Relaxed structures: Ibam Ba2ZnAs2(010) on Fm-3m MgO(100)

1 cell of Ba2ZnAs2(010) on 5 of MgO(100), with [100] along [01-3]; the film is strained by +1.1% and −3.8% in the plane and +1.3% along its normal. The learned potential PET-MAD placed the film on the substrate, for up to three pairs of terminations. DFT then relaxed up to 6 Å on each side of the interface, with the rest of the substrate held and the rest of the film rigid, and the same atoms of each slab alone.

The strained slab of Ibam Ba2ZnAs2(010) alone (16 As, 16 Ba and 8 Zn atoms), relaxed in r2SCAN+rVV10:
40
Lattice="2.9591 5.9181 0 -5.9181 2.9591 0 0 0 38.4" pbc="T T F"
Ba -3.843 3.471 7.141
Ba 0.84 5.442 7.141
As -0.64 2.48 7.604
As -2.361 6.434 7.604
Zn 1.458 2.978 9.036
Zn -1.501 4.457 9.037
As -3.584 3.991 10.46
As 0.582 4.922 10.46
Ba -0.92 1.92 10.917
Ba -2.082 6.992 10.919
Ba -3.566 4.027 13.892
Ba 0.563 4.881 13.892
As -0.909 1.957 14.344
As -2.096 6.949 14.346
Zn -0.02 0.016 15.798
Zn -2.98 1.495 15.803
As -3.867 3.436 17.256
As 0.865 5.471 17.256
Ba -0.605 2.548 17.708
Ba -2.395 6.359 17.707
Ba -3.876 3.401 20.699
Ba 0.872 5.506 20.698
As -0.616 2.511 21.152
As -2.388 6.396 21.151
Zn 1.459 2.974 22.61
Zn -1.499 4.455 22.604
As -3.574 3.991 24.063
As 0.572 4.915 24.063
Ba -0.916 1.921 24.514
Ba -2.084 6.987 24.515
Ba -3.565 4.034 27.454
Ba 0.56 4.883 27.456
As -0.896 1.962 27.945
As -2.105 6.949 27.949
Zn -2.978 1.502 29.348
Zn -0.019 0.021 29.35
As -3.853 3.45 30.796
As 0.852 5.467 30.796
Ba -0.64 2.478 31.275
Ba -2.356 6.437 31.273
